Relaxed surfaces of Nb3Ni6Al2 (Im-3m)

Miller indices refer to the conventional cell with roughly a = 8.3 Å. A slab's termination, or an adsorbate's site, needn't be the most stable one. Unless it was free, the lattice is the bulk crystal's, which may come from another functional.

A (110) slab (8 Al, 12 Nb and 24 Ni atoms), relaxed in r2SCAN with the first 17 atoms held:
44
Lattice="7.1839 0 0 -2.3946 6.7731 0 0 0 24.9776" pbc="T T F"
Nb 3.647 2.501 10.188
Nb 1.142 4.272 10.188
Al 3.592 0 11.722
Ni 5.707 1.044 11.722
Nb 1.142 1.616 11.722
Al -1.197 3.387 11.722
Nb 3.647 5.157 11.722
Ni -0.918 5.729 11.722
Nb 3.647 2.501 13.256
Nb 1.142 4.272 13.256
Ni 0 0 13.531
Ni 4.789 0.127 13.75
Ni 6.266 2.215 13.75
Ni -1.477 4.558 13.75
Ni 0 6.646 13.75
Al 1.197 1.693 14.655
Al 3.592 5.08 14.655
Nb 5.87 0.929 7.66
Nb -1.081 5.844 7.66
Ni 2.395 3.387 7.782
Ni 3.404 1.187 7.879
Ni 4.805 3.168 7.879
Ni -0.016 3.605 7.879
Ni 1.385 5.586 7.879
Al 1.207 1.707 8.722
Al 3.582 5.066 8.722
Ni 4.79 0.095 9.697
Ni 6.297 2.225 9.697
Ni -1.507 4.548 9.697
Ni -0.001 6.678 9.697
Ni 0 0 9.914
Ni 3.295 1.146 15.614
Ni 4.807 3.284 15.614
Ni -0.018 3.489 15.614
Ni 1.494 5.627 15.614
Ni 2.395 3.387 15.788
Nb 5.93 0.887 16.104
Nb -1.141 5.886 16.104
Nb 1.233 1.744 17.353
Nb 3.556 5.029 17.353
Ni 3.769 2.415 17.58
Ni 1.02 4.358 17.58
Al 3.592 0 17.798
Al -1.197 3.387 17.798

A (110) slab (16 Al, 24 Nb and 48 Ni atoms), relaxed in r2SCAN with the first 30 atoms held:
88
Lattice="8.2953 0 0 0 11.7313 0 0 0 26.5113" pbc="T T F"
Nb 1.979 0 11.722
Nb 6.317 0 11.722
Ni 0 1.809 11.722
Al 2.074 2.933 11.722
Al 6.221 2.933 11.722
Ni 4.148 4.057 11.722
Nb 2.169 5.866 11.722
Nb 6.126 5.866 11.722
Ni 4.148 7.675 11.722
Al 2.074 8.798 11.722
Al 6.221 8.798 11.722
Ni 0 9.922 11.722
Nb 4.148 1.534 13.256
Nb 0 4.332 13.256
Nb 0 7.399 13.256
Nb 4.148 10.198 13.256
Ni 0 0 13.531
Ni 4.148 5.866 13.531
Ni 1.279 2.028 13.75
Ni 7.016 2.028 13.75
Ni 2.868 3.837 13.75
Ni 5.427 3.837 13.75
Ni 2.868 7.894 13.75
Ni 5.427 7.894 13.75
Ni 1.279 9.703 13.75
Ni 7.016 9.703 13.75
Al 2.074 0 14.655
Al 6.221 0 14.655
Al 2.074 5.866 14.655
Al 6.221 5.866 14.655
Ni 4.148 0 7.708
Nb 0 1.538 7.696
Nb 0 10.193 7.696
Ni 2.954 2.104 7.947
Ni 5.342 2.104 7.947
Ni 0 5.866 7.876
Ni 2.954 9.627 7.947
Ni 5.342 9.627 7.947
Ni 1.185 3.754 7.968
Ni 7.11 3.754 7.968
Ni 1.185 7.977 7.968
Ni 7.11 7.977 7.968
Al 2.14 0 8.722
Al 6.156 0 8.722
Al 2.176 5.866 8.673
Al 6.119 5.866 8.673
Ni 1.296 1.999 9.714
Ni 6.999 1.999 9.714
Ni 2.87 3.865 9.678
Ni 5.425 3.865 9.678
Ni 2.87 7.866 9.678
Ni 5.425 7.866 9.678
Ni 1.296 9.732 9.714
Ni 6.999 9.732 9.714
Ni 0 0 9.908
Ni 4.148 5.866 10.03
Nb 0 4.347 10.138
Nb 0 7.384 10.138
Nb 4.148 1.586 10.15
Nb 4.148 10.145 10.15
Ni 2.831 2.02 15.626
Ni 5.464 2.02 15.626
Ni 1.297 3.826 15.6
Ni 6.998 3.826 15.6
Ni 1.297 7.905 15.6
Ni 6.998 7.905 15.6
Ni 2.831 9.711 15.626
Ni 5.464 9.711 15.626
Ni 0 5.866 15.703
Ni 4.148 0 15.869
Nb 0 1.503 16.088
Nb 4.148 4.288 16.055
Nb 4.148 7.443 16.055
Nb 0 10.228 16.088
Nb 2.197 0 17.368
Nb 6.098 0 17.368
Nb 1.97 5.866 17.447
Nb 6.326 5.866 17.447
Ni 4.148 1.92 17.623
Ni 0 4.202 17.57
Ni 0 7.529 17.57
Ni 4.148 9.811 17.623
Al 1.958 2.887 17.824
Al 6.337 2.887 17.824
Al 1.958 8.844 17.824
Al 6.337 8.844 17.824
Nb 4.148 4.483 18.654
Nb 4.148 7.248 18.654

A (111) slab (20 Al, 30 Nb and 60 Ni atoms), relaxed in r2SCAN with the first 41 atoms held:
110
Lattice="11.7313 0 0 5.8656 10.1596 0 0 0 25.8356" pbc="T T F"
Nb 5.866 1.616 10.927
Nb 4.332 4.272 10.927
Nb 7.399 4.272 10.927
Al 2.933 1.693 10.982
Al 8.798 1.693 10.982
Nb 11.731 1.771 11.037
Al 5.866 6.773 10.982
Al 11.731 6.773 10.982
Nb 7.399 9.274 11.037
Nb 16.063 9.274 11.037
Ni 9.703 5.602 11.262
Ni 13.76 5.602 11.262
Ni 11.731 9.115 11.262
Ni 9.922 3.387 12.179
Ni 13.54 3.387 12.179
Ni 7.894 6.9 12.179
Ni 15.569 6.9 12.179
Ni 9.703 10.033 12.179
Ni 13.76 10.033 12.179
Ni 2.028 1.171 13.097
Ni 9.703 1.171 13.097
Ni 5.866 7.817 13.097
Nb 11.731 5.002 13.322
Nb 10.198 7.659 13.322
Nb 13.265 7.659 13.322
Al 0 0 13.377
Al 5.866 0 13.377
Nb 4.332 2.501 13.432
Nb 7.399 2.501 13.432
Al 2.933 5.08 13.377
Al 8.798 5.08 13.377
Nb 5.866 5.157 13.432
Ni 11.731 2.342 13.656
Ni 7.894 8.989 13.656
Ni 15.569 8.989 13.656
Ni 3.837 0.127 14.574
Ni 7.894 0.127 14.574
Ni 2.028 3.26 14.574
Ni 9.703 3.26 14.574
Ni 4.057 6.773 14.574
Ni 7.675 6.773 14.574
Ni 3.674 0.429 7.447
Ni 8.057 0.429 7.447
Ni 2.208 2.968 7.447
Ni 9.523 2.968 7.447
Ni 4.4 6.763 7.447
Ni 7.331 6.763 7.447
Al 11.731 3.356 8.296
Al 8.772 8.482 8.296
Al 14.69 8.482 8.296
Ni 5.866 0.94 8.423
Al 5.866 3.387 8.43
Ni 3.747 4.61 8.423
Ni 7.984 4.61 8.423
Nb 1.536 0.887 8.713
Nb 10.196 0.887 8.713
Nb 5.866 8.386 8.713
Nb 10.227 5.904 8.799
Nb 13.236 5.904 8.799
Nb 11.731 8.51 8.799
Ni 3.926 2.267 8.953
Ni 7.805 2.267 8.953
Ni 5.866 5.626 8.953
Ni 9.752 3.489 9.752
Ni 13.711 3.489 9.752
Ni 7.897 6.701 9.752
Ni 15.565 6.701 9.752
Ni 9.877 10.129 9.752
Ni 13.586 10.129 9.752
Ni 11.731 4.429 10.631
Ni 9.701 7.945 10.631
Ni 13.761 7.945 10.631
Ni 5.866 1.022 15.493
Ni 3.818 4.569 15.493
Ni 7.913 4.569 15.493
Al 5.866 3.387 15.615
Nb 1.564 0.903 15.721
Nb 10.167 0.903 15.721
Nb 5.866 8.354 15.721
Al 11.731 3.41 15.753
Al 8.819 8.454 15.753
Al 14.643 8.454 15.753
Nb 10.199 5.888 15.864
Nb 13.264 5.888 15.864
Nb 11.731 8.543 15.864
Ni 3.831 2.212 16.08
Ni 7.9 2.212 16.08
Ni 5.866 5.736 16.08
Ni 3.982 0.036 17.043
Ni 7.749 0.036 17.043
Ni 2.022 3.431 17.043
Ni 9.709 3.431 17.043
Ni 3.905 6.693 17.043
Ni 7.826 6.693 17.043
Ni 11.731 4.512 17.796
Ni 9.774 7.903 17.796
Ni 13.689 7.903 17.796
Nb 5.866 1.708 17.856
Nb 4.412 4.226 17.856
Nb 7.319 4.226 17.856
Nb 11.731 1.642 17.957
Nb 7.288 9.338 17.957
Nb 16.175 9.338 17.957
Ni 9.614 5.551 18.217
Ni 13.848 5.551 18.217
Ni 11.731 9.218 18.217
Al 2.89 1.668 18.374
Al 8.842 1.668 18.374
Al 5.866 6.823 18.374
Al 11.731 6.773 18.383

A (100) slab (12 Al, 18 Nb and 36 Ni atoms), relaxed in r2SCAN with the first 22 atoms held:
66
Lattice="8.2953 0 0 0 8.2953 0 0 0 25.9437" pbc="T T F"
Ni 4.148 1.279 11.538
Ni 1.279 4.148 11.538
Ni 7.016 4.148 11.538
Ni 4.148 7.016 11.538
Nb 4.148 4.148 12.237
Al 2.074 2.074 12.332
Al 6.221 2.074 12.332
Al 2.074 6.221 12.332
Al 6.221 6.221 12.332
Nb 0 0 12.427
Ni 2.868 0 13.127
Ni 5.427 0 13.127
Ni 0 2.868 13.127
Ni 0 5.427 13.127
Ni 1.279 1.279 14.406
Ni 7.016 1.279 14.406
Nb 4.148 1.979 14.406
Nb 1.979 4.148 14.406
Nb 6.317 4.148 14.406
Nb 4.148 6.317 14.406
Ni 1.279 7.016 14.406
Ni 7.016 7.016 14.406
Ni 2.812 0 7.547
Ni 5.484 0 7.547
Ni 0 2.812 7.547
Ni 0 5.484 7.547
Al 2.075 2.075 8.077
Al 6.221 2.075 8.077
Al 2.075 6.221 8.077
Al 6.221 6.221 8.077
Nb 0 0 8.431
Nb 4.148 4.148 8.588
Ni 4.148 1.303 8.98
Ni 1.303 4.148 8.98
Ni 6.992 4.148 8.98
Ni 4.148 6.992 8.98
Nb 2.202 0 10.237
Nb 6.093 0 10.237
Nb 0 2.202 10.237
Ni 2.844 2.844 10.249
Ni 5.451 2.844 10.249
Ni 2.844 5.451 10.249
Ni 5.451 5.451 10.249
Nb 0 6.093 10.237
Ni 2.871 0 15.701
Ni 5.424 0 15.701
Ni 0 2.871 15.701
Ni 0 5.424 15.701
Nb 0 0 16.359
Al 2.138 2.138 16.467
Al 6.158 2.138 16.467
Al 2.138 6.158 16.467
Al 6.158 6.158 16.467
Nb 4.148 4.148 16.871
Ni 4.148 1.232 17.391
Ni 1.232 4.148 17.391
Ni 7.063 4.148 17.391
Ni 4.148 7.063 17.391
Nb 2.096 0 18.311
Nb 6.2 0 18.311
Nb 0 2.096 18.311
Nb 0 6.2 18.311
Ni 2.811 2.811 18.634
Ni 5.484 2.811 18.634
Ni 2.811 5.484 18.634
Ni 5.484 5.484 18.634

A (211) slab (16 Al, 24 Nb and 48 Ni atoms), relaxed in r2SCAN with the first 36 atoms held:
88
Lattice="7.1839 0 0 0 11.7313 0 0 0 28.4851" pbc="T T F"
Ni 0 3.837 11.694
Ni 0 7.894 11.694
Al 1.197 0 11.821
Ni 4.789 4.057 11.821
Al 1.197 5.866 11.821
Ni 4.789 7.675 11.821
Ni 2.395 3.837 11.948
Ni 2.395 7.894 11.948
Nb 3.537 1.534 12.706
Nb 3.537 10.198 12.706
Ni 3.312 5.866 12.865
Ni 0.918 2.028 12.992
Ni 0.918 9.703 12.992
Nb 5.932 5.866 13.437
Al 5.987 2.933 13.514
Al 5.987 8.798 13.514
Nb 6.042 0 13.592
Ni 3.872 3.837 14.036
Ni 3.872 7.894 14.036
Ni 1.477 0 14.163
Nb 1.252 4.332 14.322
Nb 1.252 7.399 14.322
Ni 2.395 2.028 15.081
Ni 2.395 9.703 15.081
Al 3.592 0 15.207
Ni 0 1.809 15.207
Al 3.592 5.866 15.207
Ni 0 9.922 15.207
Ni 4.789 2.028 15.334
Ni 4.789 9.703 15.334
Nb 5.932 4.332 16.093
Nb 5.932 7.399 16.093
Ni 5.707 0 16.252
Ni 3.312 3.837 16.379
Ni 3.312 7.894 16.379
Nb 1.142 0 16.823
Ni 3.712 0 7.582
Al 6.031 0 8.307
Ni 4.816 1.946 8.434
Al 6.122 5.866 8.385
Ni 4.816 9.785 8.434
Ni 2.368 1.752 8.456
Ni 2.368 9.979 8.456
Ni 0.001 2.134 8.711
Ni 0.001 9.597 8.711
Ni 0.898 0 9.44
Nb 1.121 4.366 9.496
Nb 1.121 7.366 9.496
Ni 5.755 3.876 9.568
Ni 5.755 7.855 9.568
Nb 3.502 0 9.982
Al 3.583 2.981 10.053
Al 3.583 8.751 10.053
Nb 3.64 5.866 10.304
Ni 1.49 2.033 10.672
Ni 1.49 9.698 10.672
Ni 6.245 5.866 10.782
Nb 6.051 1.534 10.896
Nb 6.051 10.198 10.896
Al 1.183 2.973 16.855
Al 1.183 8.758 16.855
Nb 1.297 5.866 17.038
Ni 6.268 2.001 17.43
Ni 6.268 9.73 17.43
Ni 3.827 5.866 17.55
Nb 3.673 1.584 17.716
Nb 3.673 10.147 17.716
Al 6.005 5.866 18.417
Ni 4.732 3.867 18.522
Ni 4.732 7.864 18.522
Ni 2.391 4.014 18.619
Ni 2.391 7.717 18.619
Ni 7.158 3.846 18.701
Ni 7.158 7.885 18.701
Al 6.038 0 18.782
Nb 1.142 1.662 19.338
Nb 1.142 10.07 19.338
Ni 5.628 2.103 19.76
Ni 0.824 5.866 19.79
Ni 5.628 9.628 19.76
Nb 3.417 0 19.899
Nb 3.52 5.866 20.091
Al 3.495 2.84 20.533
Al 3.495 8.891 20.533
Ni 1.308 3.803 20.757
Nb 5.943 4.461 20.787
Nb 5.943 7.27 20.787
Ni 1.308 7.928 20.757

A (321) slab (20 Al, 30 Nb and 60 Ni atoms), relaxed in r2SCAN with the first 40 atoms held:
110
Lattice="7.1839 0 0 -2.3946 17.9198 0 0 0 25.7821" pbc="T T F"
Ni 2.395 11.616 10.974
Ni 3.312 5.61 11.14
Ni 0 11.376 11.057
Ni 3.872 17.573 11.057
Ni 4.789 11.568 11.223
Nb 1.252 17.033 11.244
Nb 1.252 3.505 11.346
Ni 5.707 9.403 11.741
Al 1.197 6.4 11.824
Al 3.592 15.36 11.824
Ni 3.872 3.397 11.907
Nb 1.142 9.295 12.302
Ni 4.789 1.232 12.425
Nb -1.252 13.687 12.404
Ni -0.918 7.189 12.508
Ni 2.395 1.424 12.591
Ni 3.312 13.147 12.591
Ni 0 1.184 12.674
Al 5.987 3.2 12.933
Nb 3.647 7.621 12.882
Al 1.197 12.16 12.933
Nb -1.252 16.699 12.983
Ni 4.789 5.216 13.191
Ni 2.395 4.976 13.274
Ni -0.918 11.173 13.274
Ni 0 5.168 13.44
Ni 3.312 17.13 13.357
Nb 3.647 10.633 13.461
Nb 1.252 15.025 13.563
Al 3.592 0 14.041
Ni 0.918 3.003 13.958
Al -1.197 8.96 14.041
Ni 3.872 14.917 14.124
Nb 3.537 2.895 14.519
Nb 1.142 7.287 14.621
Ni 4.789 12.752 14.642
Ni 1.477 0.79 14.725
Ni 5.707 6.747 14.808
Ni 2.395 12.943 14.808
Ni 0 12.704 14.891
Al 1.355 10.212 7.332
Al 6.128 1.461 7.409
Ni -1.101 16.184 7.692
Ni 0.015 14.084 8.128
Ni 3.988 2.039 8.168
Al 6.058 6.988 8.237
Ni 1.018 8.033 8.19
Nb 3.592 8.676 8.229
Ni 4.757 14.271 8.181
Nb 6.25 4.088 8.372
Ni 2.387 13.845 8.374
Al 1.22 16.024 8.377
Nb 1.312 2.387 8.644
Nb 3.506 11.468 8.74
Ni 2.45 0.09 8.786
Ni 3.927 6.119 8.843
Ni -2.382 17.876 8.816
Ni 0.97 11.959 8.87
Ni 4.83 0.068 9.064
Nb 1.277 5.579 9.171
Nb -1.142 9.818 9.206
Al 3.585 3.889 9.474
Al -1.208 12.732 9.502
Ni 3.305 15.794 9.478
Ni 1.467 9.789 9.704
Nb -1.282 15.655 10.016
Nb 5.899 2.137 10.236
Ni 2.419 7.637 10.209
Ni -0.005 7.789 10.337
Ni 3.898 13.576 10.309
Ni 3.307 1.653 10.41
Ni 4.826 7.617 10.398
Nb 1.262 14.023 10.614
Al 1.218 0.566 10.741
Nb 5.897 5.244 10.787
Al 3.571 9.587 10.837
Al -1.167 14.729 15.018
Nb 6.078 1.159 15.077
Al 3.563 5.839 15.127
Nb 1.131 10.33 15.295
Ni 1.498 4.727 15.487
Ni 2.397 16.521 15.524
Ni 4.751 16.705 15.458
Nb 6.033 4.271 15.639
Ni 5.679 10.739 15.564
Ni -0.017 16.672 15.64
Nb 3.721 8.624 15.879
Al 3.587 11.566 16.348
Ni 0.864 14.507 16.308
Al 1.21 2.503 16.392
Ni -0.908 8.517 16.401
Nb 3.55 14.502 16.627
Nb 3.527 0.815 16.692
Ni 0.007 6.347 16.69
Ni 0.865 0.268 17.022
Ni 4.82 6.314 17.037
Ni 1.4 12.318 16.971
Ni 2.355 6.277 17.124
Nb -1.11 12.791 17.076
Nb 3.47 4.012 17.19
Nb 5.73 2.327 17.468
Al 1.198 8.282 17.473
Ni 0.007 10.454 17.524
Ni 0.536 4.307 17.647
Nb -1.222 15.67 17.583
Al 3.506 17.339 17.61
Ni 4.822 10.057 17.696
Ni 1.31 16.354 17.666
Ni 2.389 10.22 17.754
Ni 3.523 8.102 18.169

A (310) slab (16 Al, 24 Nb and 48 Ni atoms), relaxed in r2SCAN with the first 34 atoms held:
88
Lattice="8.2953 0 0 -4.1476 13.116 0 0 0 25.8856" pbc="T T F"
Nb 4.148 8.435 10.945
Nb 4.148 1.937 11.066
Ni 2.868 6.153 11.533
Ni 5.427 6.153 11.533
Al 2.074 3.935 11.631
Al 6.221 3.935 11.631
Nb -1.979 10.493 11.631
Nb 1.979 10.493 11.631
Ni 1.279 1.716 11.729
Ni 7.016 1.716 11.729
Nb 0 5.932 12.197
Nb 4.148 12.55 12.317
Ni 0 8.875 12.44
Ni 2.868 0.098 12.538
Ni 5.427 0.098 12.538
Ni 4.148 4.437 12.636
Al -2.074 7.87 12.943
Al 2.074 7.87 12.943
Ni 0 11.302 13.249
Ni 2.868 2.525 13.347
Ni 5.427 2.525 13.347
Ni 4.148 6.864 13.445
Nb 0 3.189 13.569
Nb 4.148 9.807 13.689
Ni 1.279 0.907 14.156
Ni 7.016 0.907 14.156
Nb 2.169 5.246 14.254
Nb 6.126 5.246 14.254
Al -2.074 11.804 14.254
Al 2.074 11.804 14.254
Ni -1.279 9.586 14.352
Ni 1.279 9.586 14.352
Nb 4.148 0.686 14.82
Nb 0 7.304 14.94
Ni 0 1.951 7.545
Ni 1.523 0.196 8.113
Ni 6.773 0.196 8.113
Ni 0 4.181 8.261
Nb 4.148 0.449 8.574
Nb 0 7.062 8.769
Al -2.299 9.25 8.939
Al 2.299 9.25 8.939
Ni -1.324 11.388 8.967
Ni 1.324 11.388 8.967
Ni 2.95 6.973 9.139
Ni 5.345 6.973 9.139
Nb 1.842 2.611 9.152
Nb 6.453 2.611 9.152
Nb 4.148 11.343 9.611
Ni 0 0.995 9.815
Ni -1.402 5.316 9.789
Ni 1.402 5.316 9.789
Nb 4.148 4.685 9.864
Ni 0 9.63 9.902
Al -2.08 13.095 10.354
Al 2.08 13.095 10.354
Ni 0 3.49 10.663
Ni -1.31 7.805 10.684
Ni 1.31 7.805 10.684
Ni 0 12.091 10.846
Ni 4.148 3.636 15.051
Ni 2.827 7.905 15.216
Ni 5.468 7.905 15.216
Ni 4.148 12.287 15.268
Al 2.062 2.645 15.535
Al 6.233 2.645 15.535
Ni 4.148 6.082 15.992
Ni -2.874 10.359 15.972
Ni 2.874 10.359 15.972
Ni 0 1.606 16.067
Nb 0 11.075 16.147
Nb 0 4.385 16.295
Nb 1.999 0.043 16.748
Nb 6.296 0.043 16.748
Ni -1.259 8.804 16.787
Ni 1.259 8.804 16.787
Ni 2.812 4.343 16.933
Ni 5.484 4.343 16.933
Al -1.828 6.486 16.972
Al 1.828 6.486 16.972
Nb 4.148 8.604 17.207
Nb 4.148 2.174 17.331
Ni 4.148 11.4 17.681
Ni 1.458 2.419 17.775
Ni 6.837 2.419 17.775
Al -1.957 10.632 18.164
Al 1.957 10.632 18.164
Ni 0 0.556 18.262

A (411) slab (24 Al, 36 Nb and 72 Ni atoms), relaxed in r2SCAN with the first 46 atoms held:
132
Lattice="11.7313 0 0 -5.8656 12.4429 0 0 0 26.5113" pbc="T T F"
Al 0 0.691 11.3
Al 5.866 0.691 11.3
Ni 0 7.972 11.675
Ni -2.028 12.017 11.748
Ni 2.028 12.017 11.748
Nb 4.332 8.232 11.767
Nb 7.399 8.232 11.767
Nb 5.866 3.488 12.188
Ni 3.837 5.634 12.205
Ni 7.894 5.634 12.205
Al 2.933 3.456 12.278
Al 8.798 3.456 12.278
Ni -1.809 9.678 12.278
Ni 1.809 9.678 12.278
Ni 2.028 1.279 12.351
Ni 9.703 1.279 12.351
Nb 0 3.425 12.368
Ni -2.028 7.339 12.808
Ni 2.028 7.339 12.808
Nb -4.332 11.124 12.789
Nb 4.332 11.124 12.789
Ni 0 11.383 12.881
Al 0 6.221 13.256
Al 5.866 6.221 13.256
Ni 0 1.06 13.63
Nb 4.332 1.319 13.722
Nb 7.399 1.319 13.722
Ni -2.028 5.104 13.703
Ni 2.028 5.104 13.703
Nb 0 9.018 14.144
Ni 1.809 2.765 14.233
Ni 9.922 2.765 14.233
Al -2.933 8.987 14.233
Al 2.933 8.987 14.233
Ni -2.028 11.164 14.16
Ni 2.028 11.164 14.16
Ni 3.837 6.809 14.306
Ni 7.894 6.809 14.306
Nb 5.866 8.955 14.323
Nb 4.332 4.211 14.744
Nb 7.399 4.211 14.744
Ni 2.028 0.426 14.763
Ni 9.703 0.426 14.763
Ni 0 4.471 14.836
Al 0 11.752 15.211
Al 5.866 11.752 15.211
Al 0 2.266 7.566
Ni 2.101 1.076 7.943
Ni 9.631 1.076 7.943
Ni 5.866 9.835 7.953
Nb -1.546 9.662 8.145
Nb 1.546 9.662 8.145
Al 2.79 4.724 8.241
Al 8.941 4.724 8.241
Ni -3.803 11.131 8.305
Ni 3.803 11.131 8.305
Ni -2.022 6.972 8.372
Ni 2.022 6.972 8.372
Ni 3.856 2.618 8.471
Ni 7.875 2.618 8.471
Nb 5.866 4.611 8.689
Nb 0 4.809 8.848
Ni -3.809 8.761 8.849
Ni 3.809 8.761 8.849
Ni 0 0.262 8.855
Nb 4.322 0.058 9.04
Nb 7.409 0.058 9.04
Al 0 7.608 9.234
Al 5.866 7.697 9.197
Ni 5.866 2.355 9.608
Ni 3.872 6.479 9.706
Ni 7.859 6.479 9.706
Nb 1.644 2.638 9.814
Nb 10.087 2.638 9.814
Ni 2.035 0.097 10.247
Ni 9.696 0.097 10.247
Nb 5.866 10.473 10.185
Ni 4.048 4.168 10.295
Ni 7.683 4.168 10.295
Ni -2.017 8.216 10.398
Ni 2.017 8.216 10.398
Nb 0 10.311 10.398
Al -3.008 10.354 10.371
Al 3.008 10.354 10.371
Nb -1.609 5.649 10.841
Nb 1.609 5.649 10.841
Ni 3.868 1.807 10.876
Ni 7.863 1.807 10.876
Ni 5.866 5.887 10.873
Ni 5.866 6.547 15.636
Ni -3.86 10.632 15.633
Ni 3.86 10.632 15.633
Nb -1.604 6.798 15.683
Nb 1.604 6.798 15.683
Nb 0 2.149 16.101
Al 3.018 2.085 16.143
Al 8.713 2.085 16.143
Ni 2.012 4.224 16.115
Ni 9.72 4.224 16.115
Ni 4.039 8.276 16.22
Ni 7.692 8.276 16.22
Ni -2.017 12.332 16.272
Ni 2.017 12.332 16.272
Nb 5.866 1.922 16.413
Nb -1.573 9.805 16.643
Nb 1.573 9.805 16.643
Ni 3.871 5.964 16.805
Ni 7.86 5.964 16.805
Ni 5.866 9.984 16.774
Al 5.866 4.738 17.303
Al 0 4.869 17.288
Nb -4.324 12.42 17.512
Nb 4.324 12.42 17.512
Ni 0 12.007 17.632
Ni 3.804 3.684 17.67
Ni 7.928 3.684 17.67
Nb 0 7.718 17.659
Nb 5.866 7.777 17.844
Ni -2.034 5.476 18.143
Ni 2.034 5.476 18.143
Ni -3.908 9.794 18.068
Ni 3.908 9.794 18.068
Ni 3.854 1.309 18.206
Ni 7.877 1.309 18.206
Al -2.794 7.727 18.27
Al 2.794 7.727 18.27
Nb 1.539 2.778 18.361
Nb 10.193 2.778 18.361
Ni -2.191 11.364 18.513
Ni 2.191 11.364 18.513
Ni 5.866 2.671 18.609
Al 5.866 10.622 19.112

A (210) slab (24 Al, 36 Nb and 72 Ni atoms), relaxed in r2SCAN:
132
Lattice="8.2953 0 0 0 18.5488 0 0 0 25.9093" pbc="T T F"
Ni 8.286 12.609 7.745
Nb 4.002 4.616 7.832
Nb 2.153 18.547 7.785
Ni 1.466 10.733 8.018
Ni 6.817 10.727 8.019
Ni 1.242 4.222 8.133
Ni 7.109 4.253 8.13
Al 2.071 15.651 8.144
Ni 4.099 16.816 8.074
Al 1.703 6.589 8.207
Al 6.546 6.594 8.216
Al 6.14 15.59 8.216
Ni 2.839 2.521 8.526
Nb 4.142 10.893 8.498
Nb 0.171 1.928 8.562
Ni 5.338 2.649 8.611
Ni 2.79 8.685 8.561
Ni 5.486 8.688 8.561
Ni 8.273 14.734 8.732
Ni 4.148 0.568 9.131
Nb 8.286 8.649 9.141
Ni 4.134 6.823 9.206
Nb 6.365 12.941 9.399
Nb 1.904 12.957 9.396
Nb 0.131 17.552 9.389
Ni 5.499 4.952 9.741
Ni 2.763 4.975 9.813
Ni 8.292 11.282 9.842
Ni 5.428 17.239 9.945
Ni 2.842 17.257 9.996
Al 6.236 0.901 10.079
Nb 0 5.403 10.153
Al 2.067 10.186 10.204
Al 6.219 10.182 10.207
Nb 4.126 14.91 10.182
Al 2.169 0.969 10.32
Ni 1.298 3.143 10.391
Ni 7.003 3.109 10.351
Ni 4.142 9.121 10.526
Ni 1.309 15.542 10.52
Ni 6.983 15.562 10.516
Nb 4.168 2.929 10.856
Nb 2.162 7.393 11.012
Nb 6.127 7.385 11.002
Ni 8.293 13.59 11.026
Nb 4.142 12.027 11.137
Ni 8.293 1.283 11.242
Ni 4.148 5.728 11.63
Ni 1.26 17.828 11.7
Ni 7.024 17.844 11.65
Ni 1.277 11.71 11.836
Ni 7.011 11.716 11.829
Al 6.211 4.629 12.004
Nb 0 9.355 12.023
Nb 4.188 18.474 12.006
Al 2.074 4.643 12.057
Al 2.086 13.932 12.092
Al 6.205 13.941 12.076
Ni 5.393 16.134 12.227
Ni 2.882 16.133 12.259
Ni 8.292 3.541 12.38
Ni 2.881 9.989 12.389
Ni 5.404 9.996 12.388
Ni 4.146 7.965 12.756
Nb 6.257 1.838 12.899
Nb 0.006 15.803 12.875
Nb 2.038 1.872 13.011
Nb 8.289 6.455 13.035
Ni 4.149 14.294 13.154
Ni 0.003 0.169 13.529
Ni 2.891 12.262 13.521
Ni 5.414 12.269 13.521
Ni 2.902 6.124 13.682
Ni 5.413 6.125 13.651
Al 2.09 8.317 13.834
Al 6.21 8.327 13.818
Nb 4.107 3.785 13.903
Nb 0 12.903 13.887
Al 2.085 17.63 13.905
Al 6.221 17.616 13.852
Ni 1.285 10.542 14.08
Ni 7.018 10.549 14.073
Ni 7.035 4.43 14.209
Ni 1.272 4.415 14.259
Ni 4.147 16.531 14.279
Ni 0.002 2.426 14.667
Nb 4.153 10.232 14.772
Ni 0.002 8.669 14.883
Nb 2.168 14.874 14.907
Nb 6.134 14.865 14.897
Nb 4.128 0.781 15.053
Ni 1.313 6.697 15.393
Ni 6.986 6.717 15.389
Ni 4.153 13.138 15.383
Ni 6.997 0.566 15.518
Ni 1.293 0.601 15.559
Al 6.126 2.74 15.589
Nb 4.169 7.349 15.728
Al 2.076 12.076 15.702
Al 6.229 12.073 15.705
Al 2.059 2.809 15.83
Nb 0 16.856 15.757
Ni 5.453 5.002 15.913
Ni 2.868 5.02 15.964
Ni 0.004 10.976 16.067
Ni 5.533 17.283 16.096
Ni 2.796 17.306 16.169
Nb 8.164 4.706 16.52
Nb 1.93 9.317 16.51
Nb 6.391 9.301 16.514
Ni 4.161 15.435 16.704
Ni 4.147 3.142 16.778
Nb 0.009 13.609 16.768
Ni 0.022 7.524 17.178
Ni 2.958 1.061 17.299
Nb 8.124 1.782 17.347
Ni 2.809 13.571 17.348
Ni 5.505 13.573 17.348
Ni 5.456 1.189 17.384
Nb 4.153 11.365 17.411
Al 2.155 6.669 17.694
Al 1.749 15.665 17.694
Al 6.592 15.669 17.702
Ni 4.196 5.443 17.836
Al 6.225 6.607 17.765
Ni 1.186 18.006 17.779
Ni 7.053 18.036 17.777
Ni 1.478 11.531 17.891
Ni 6.829 11.525 17.891
Nb 6.142 3.712 18.125
Nb 4.293 17.643 18.078
Ni 0.009 9.65 18.165
